Relaxed structures from a DFT study of SiOCH(CH2N(CH3)2)(CH3) adsorbed on Ni/Si-terminated NiSi(111) precovered with 7.8 O per nm²

They can include metastable forms and reference structures, such as a clean host or a free molecule. Learned potentials proposed many of the starting structures, and made any amorphous part.

A slab (C5H12NNi42O10Si49), relaxed in rev-vdW-DF2 with the first 51 atoms held:
119
Lattice="12.2077 0 0 -3.6401 9.4845 0 0 0 25" pbc="T T F"
Si 10.925 0.632 6
Si 5.643 3.794 6
Si 0.36 6.955 6
Ni 10.224 2.833 6.214
Ni 4.942 5.995 6.214
Ni -0.341 9.156 6.214
Si 5.426 0.475 6.349
Si 0.144 3.637 6.349
Si 7.069 6.798 6.349
Si 1.746 1.488 6.425
Si 8.671 4.65 6.425
Si 3.389 7.811 6.425
Ni 3.874 2.291 6.56
Ni -1.409 5.453 6.56
Ni 5.516 8.614 6.56
Si 8.455 1.331 6.774
Si 3.172 4.492 6.774
Si -2.11 7.654 6.774
Ni 6.365 2.25 7.511
Ni 1.083 5.412 7.511
Ni 8.008 8.573 7.511
Ni -0.119 1.743 7.78
Ni 6.806 4.905 7.78
Ni 1.523 8.066 7.78
Si 9.998 2.662 8.517
Si 4.716 5.824 8.517
Si -0.567 8.985 8.517
Ni 2.372 1.702 8.731
Ni 9.297 4.863 8.731
Ni 4.015 8.025 8.731
Si 6.102 0.357 8.942
Si 4.499 2.505 8.866
Si 0.82 3.518 8.942
Si -0.783 5.667 8.866
Si 7.745 6.68 8.942
Si 6.142 8.828 8.866
Ni 8.229 1.16 9.077
Ni 2.947 4.321 9.077
Ni -2.336 7.483 9.077
Si 0.603 0.2 9.291
Si 7.528 3.361 9.291
Si 2.246 6.522 9.291
Ni 10.721 1.119 10.028
Ni 5.438 4.28 10.028
Ni 0.156 7.441 10.028
Ni 4.236 0.612 10.296
Ni -1.046 3.773 10.296
Ni 5.879 6.934 10.296
Si 2.147 1.531 11.033
Si 9.072 4.692 11.033
Si 3.789 7.854 11.033
Ni 1.477 3.716 11.152
Ni 6.697 0.521 11.296
Ni 8.396 6.844 11.256
Si 5.155 2.374 11.433
Si -0.171 5.557 11.376
Si 6.891 8.589 11.397
Si 8.816 1.347 11.482
Si 3.591 4.473 11.524
Ni 2.005 6.296 11.525
Si -1.67 7.732 11.528
Ni 7.322 3.203 11.62
Ni -3.197 9.466 11.566
Si 1.21 8.529 11.79
Si -0.269 2.376 11.932
Si 6.584 5.458 11.853
Ni 9.764 3.157 12.491
Ni 4.405 6.322 12.527
Ni 2.807 0.117 12.659
Ni 10.626 0.75 12.831
Ni -1.995 5.837 12.824
Ni 4.977 8.797 12.817
Ni 3.384 2.609 12.94
Ni 5.396 4.159 13.265
Ni 6.124 1.921 13.414
Si 1.198 3.829 13.427
Ni 0.361 5.855 13.531
Si 2.897 9.191 13.602
Si 0.65 0.2 13.842
Si 8.21 6.025 13.761
Si 2.4 6.57 13.926
Si 7.89 3.193 14.041
Ni 0.832 8.205 13.989
Ni -0.397 2.21 14.32
Si 4.439 0.941 14.42
O 7.507 7.336 14.434
Si 1.955 2.023 14.63
Si -1.226 7.421 14.561
Si 4.611 5.606 14.72
Si 6.006 7.984 14.701
Si 9.829 1.195 14.83
O 7.907 4.707 14.76
Si -1.197 4.91 14.85
O -2.457 8.505 14.914
O 8.55 2.163 15.214
O 3.04 5.722 15.252
O -1.078 3.529 15.629
O 5.345 6.764 15.632
O 6.109 9.294 15.748
O -1.431 6.265 15.808
O 2.336 2.402 16.195
H 6.697 0.298 16.302
N 4.706 1.016 16.536
H 6.142 2.559 16.491
H 1.819 8.505 16.57
H 4.454 3.124 16.693
H -0.558 9.177 16.72
C 5.783 0.033 16.85
C 5.18 2.358 16.979
H 0.736 0.28 17.081
C 3.473 0.568 17.267
C 2.401 1.644 17.4
C 1.057 1.051 17.796
H 0.3 1.847 17.828
H 5.991 0.072 17.932
H 5.323 2.354 18.072
H 2.713 2.376 18.166
H 3.767 0.228 18.275
H 1.124 0.589 18.793

A slab (Ni42O9Si48), relaxed in rev-vdW-DF2 with the first 51 atoms held:
99
Lattice="12.2077 0 0 -3.6401 9.4845 0 0 0 25" pbc="T T F"
Si 10.925 0.632 6
Si 5.643 3.794 6
Si 0.36 6.955 6
Ni 10.224 2.833 6.214
Ni 4.942 5.995 6.214
Ni -0.341 9.156 6.214
Si 5.426 0.475 6.349
Si 0.144 3.637 6.349
Si 7.069 6.798 6.349
Si 1.746 1.488 6.425
Si 8.671 4.65 6.425
Si 3.389 7.811 6.425
Ni 3.874 2.291 6.56
Ni -1.409 5.453 6.56
Ni 5.516 8.614 6.56
Si 8.455 1.331 6.774
Si 3.172 4.492 6.774
Si -2.11 7.654 6.774
Ni 6.365 2.25 7.511
Ni 1.083 5.412 7.511
Ni 8.008 8.573 7.511
Ni -0.119 1.743 7.78
Ni 6.806 4.905 7.78
Ni 1.523 8.066 7.78
Si 9.998 2.662 8.517
Si 4.716 5.824 8.517
Si -0.567 8.985 8.517
Ni 2.372 1.702 8.731
Ni 9.297 4.863 8.731
Ni 4.015 8.025 8.731
Si 6.102 0.357 8.942
Si 4.499 2.505 8.866
Si 0.82 3.518 8.942
Si -0.783 5.667 8.866
Si 7.745 6.68 8.942
Si 6.142 8.828 8.866
Ni 8.229 1.16 9.077
Ni 2.947 4.321 9.077
Ni -2.336 7.483 9.077
Si 0.603 0.2 9.291
Si 7.528 3.361 9.291
Si 2.246 6.522 9.291
Ni 10.721 1.119 10.028
Ni 5.438 4.28 10.028
Ni 0.156 7.441 10.028
Ni 4.236 0.612 10.296
Ni -1.046 3.773 10.296
Ni 5.879 6.934 10.296
Si 2.147 1.531 11.033
Si 9.072 4.692 11.033
Si 3.789 7.854 11.033
Ni 6.718 0.518 11.295
Ni 1.434 3.719 11.263
Ni 8.362 6.81 11.332
Si 5.251 2.36 11.407
Si -0.19 5.582 11.375
Si -1.743 7.706 11.381
Si 6.891 8.599 11.432
Si 8.821 1.383 11.462
Ni 2.019 6.236 11.534
Ni 0.421 0.02 11.588
Si 3.593 4.387 11.575
Ni 7.345 3.21 11.66
Si 1.286 8.488 11.729
Si -0.286 2.4 11.898
Si 6.56 5.468 11.861
Ni 9.773 3.199 12.492
Ni 4.421 6.261 12.496
Ni -0.817 9.424 12.48
Ni 10.612 0.828 12.838
Ni 3.453 2.362 12.794
Ni 4.976 8.823 12.789
Ni -1.865 6 12.915
Ni 5.462 4.099 13.284
Ni 0.463 5.063 13.446
Ni 6.114 1.785 13.451
Si 2.895 8.991 13.621
Si 8.318 6.315 13.743
Si 0.783 0.631 13.815
Si 1.644 3.198 13.765
Ni 0.817 7.859 13.841
Si 7.732 3.449 13.998
Si 2.31 6.147 13.964
Si 4.334 0.639 14.088
Ni -0.513 2.568 14.239
Si -1.364 7.646 14.549
O 7.609 7.587 14.483
O 7.987 4.956 14.667
Si 4.751 5.647 14.723
Si 6.07 8.181 14.686
Si 9.709 1.435 14.752
O -2.312 8.984 14.94
Si -1.141 5.092 14.995
O 8.371 2.333 15.095
O 3.187 5.613 15.29
O 5.401 6.916 15.54
O 9.724 0.053 15.679
O -1.285 3.702 15.76
O -1.349 6.535 15.834
